Relaxed structures from a DFT study of the aqueous equilibrium [Ru(H2O)6]²⁺ + SO4²⁻ ⇌ [Ru(SO4)(H2O)5] + H2O; ligand, in any protonation state: sulfate

They can include metastable forms and fragments. Learned potentials proposed many of the starting structures.

A dissolved species (10 H, 9 O, 1 Ru and 1 S atoms, singlet), relaxed in B3LYP-D4 in a continuum of water:
21
pbc="F F F"
Ru 0.142 0.482 -0.131
O 0.435 -1.26 1.041
S -0.422 -2.494 0.805
O -0.229 -2.93 -0.607
O -1.847 -2.116 1.017
O 0.002 -3.534 1.745
O -0.099 2.28 -1.302
O 0.043 -0.664 -1.931
O -1.98 0.355 0.091
O 0.245 1.614 1.69
O 2.271 0.607 -0.37
H -0.094 -1.603 -1.62
H 1.021 2.196 1.749
H -0.651 2.956 -0.876
H -0.729 -0.446 -2.477
H 2.569 0.332 -1.254
H -2.134 -0.551 0.482
H 0.739 2.729 -1.501
H 0.305 1.036 2.469
H -2.332 0.989 0.736
H 2.743 0.021 0.245

A dissolved species (10 H, 9 O, 1 Ru and 1 S atoms, singlet), relaxed in B3LYP-D4 in a continuum of water:
21
pbc="F F F"
Ru 0.115 0.487 -0.101
O 0.456 -1.348 0.901
S -0.462 -2.535 0.652
O -0.404 -2.867 -0.799
O -1.849 -2.131 1.015
O -0.001 -3.654 1.475
O -0.118 2.411 -1.051
O -0.245 -0.497 -1.966
O -1.985 0.408 0.295
O 0.4 1.452 1.793
O 2.211 0.51 -0.56
H 0.507 -0.424 -2.575
H 1.111 2.113 1.801
H -0.064 2.367 -2.02
H -0.31 -1.464 -1.725
H 2.677 -0.238 -0.149
H -2.134 -0.523 0.622
H -0.979 2.824 -0.868
H 0.642 0.813 2.486
H -2.247 0.993 1.024
H 2.679 1.302 -0.248

A dissolved species (10 H, 9 O, 1 Ru and 1 S atoms, singlet), relaxed in B3LYP-D4 in a continuum of water:
21
pbc="F F F"
Ru 0.101 0.463 -0.164
O 0.499 -1.3 0.944
S -0.358 -2.54 0.739
O -0.248 -2.946 -0.69
O -1.77 -2.182 1.048
O 0.135 -3.59 1.632
O -0.194 2.299 -1.264
O -0.144 -0.639 -1.982
O -2.006 0.294 0.159
O 0.271 1.548 1.679
O 2.208 0.571 -0.551
H 0.626 -0.565 -2.568
H 1.021 2.165 1.705
H -1.041 2.322 -1.739
H -0.175 -1.593 -1.689
H 2.706 -0.074 -0.021
H -2.121 -0.619 0.545
H -0.202 3.091 -0.701
H 0.411 0.951 2.433
H -2.332 0.914 0.831
H 2.61 1.431 -0.345

A dissolved species (10 H, 9 O, 1 Ru and 1 S atoms, singlet), relaxed in B3LYP-D4 in a continuum of water:
21
pbc="F F F"
Ru 0.139 0.479 -0.13
O 0.435 -1.258 1.049
S -0.418 -2.496 0.818
O -0.225 -2.935 -0.593
O -1.845 -2.12 1.03
O 0.008 -3.532 1.76
O -0.103 2.271 -1.308
O 0.04 -0.674 -1.925
O -1.982 0.35 0.1
O 0.242 1.614 1.689
O 2.266 0.609 -0.384
H -0.095 -1.613 -1.61
H 0.967 2.26 1.714
H -0.654 2.95 -0.884
H -0.732 -0.46 -2.473
H 2.553 0.337 -1.272
H -2.134 -0.555 0.494
H 0.736 2.718 -1.508
H 0.386 1.043 2.462
H -2.331 0.987 0.745
H 2.748 0.022 0.224

A dissolved species with 12 outer waters (34 H, 21 O, 1 Ru and 1 S atoms, singlet), relaxed in B3LYP-D4 in a continuum of water:
57
pbc="F F F"
Ru -0.216 0.385 -0.068
O -0.207 -0.996 1.533
S -1.168 -2.144 1.671
O -0.992 -3.049 0.496
O -2.554 -1.629 1.701
O -0.825 -2.848 2.924
O -0.082 1.907 -1.614
O -0.468 -1.23 -1.461
O -2.36 0.553 0.135
O 0.085 1.969 1.365
O 1.919 0.206 -0.266
H -0.782 -2.019 -0.964
H 0.825 2.53 1.05
H -0.877 2.506 -1.652
H -1.087 -1.06 -2.228
H 2.117 -0.197 -1.152
H -2.634 -0.185 0.736
H 0.668 2.484 -1.347
H 0.353 1.629 2.268
H -2.588 1.399 0.589
H 2.316 -0.417 0.399
O 2.109 2.931 -0.279
H 2.405 1.993 -0.272
H 2.899 3.478 -0.4
O -1.869 -0.582 -3.63
H -2.511 0.073 -3.259
H -1.126 -0.045 -3.979
O -3.592 1.091 -2.298
H -3.258 2.011 -2.292
H -3.276 0.758 -1.429
O 1.564 -1.527 3.922
H 0.735 -1.992 3.685
H 2.102 -1.584 3.1
O 0.705 1.078 3.791
H 1.357 1.616 4.264
H 1.04 0.144 3.85
O -2.261 3.484 -1.6
H -2.166 4.399 -1.905
H -2.397 3.53 -0.624
O 2.9 -1.636 1.457
H 2.525 -2.438 1.007
H 3.861 -1.757 1.451
O 2.012 -1.037 -2.678
H 1.163 -1.381 -2.322
H 1.705 -0.358 -3.316
O -2.381 3.085 1.103
H -2.804 3.501 1.868
H -1.457 2.862 1.369
O 0.495 0.873 -4.086
H 0.672 1.552 -4.753
H 0.314 1.358 -3.244
O 1.662 -3.74 0.259
H 1.913 -3.982 -0.645
H 0.703 -3.507 0.224
O 1.034 -4.988 2.767
H 1.423 -4.768 1.899
H 0.356 -4.289 2.881
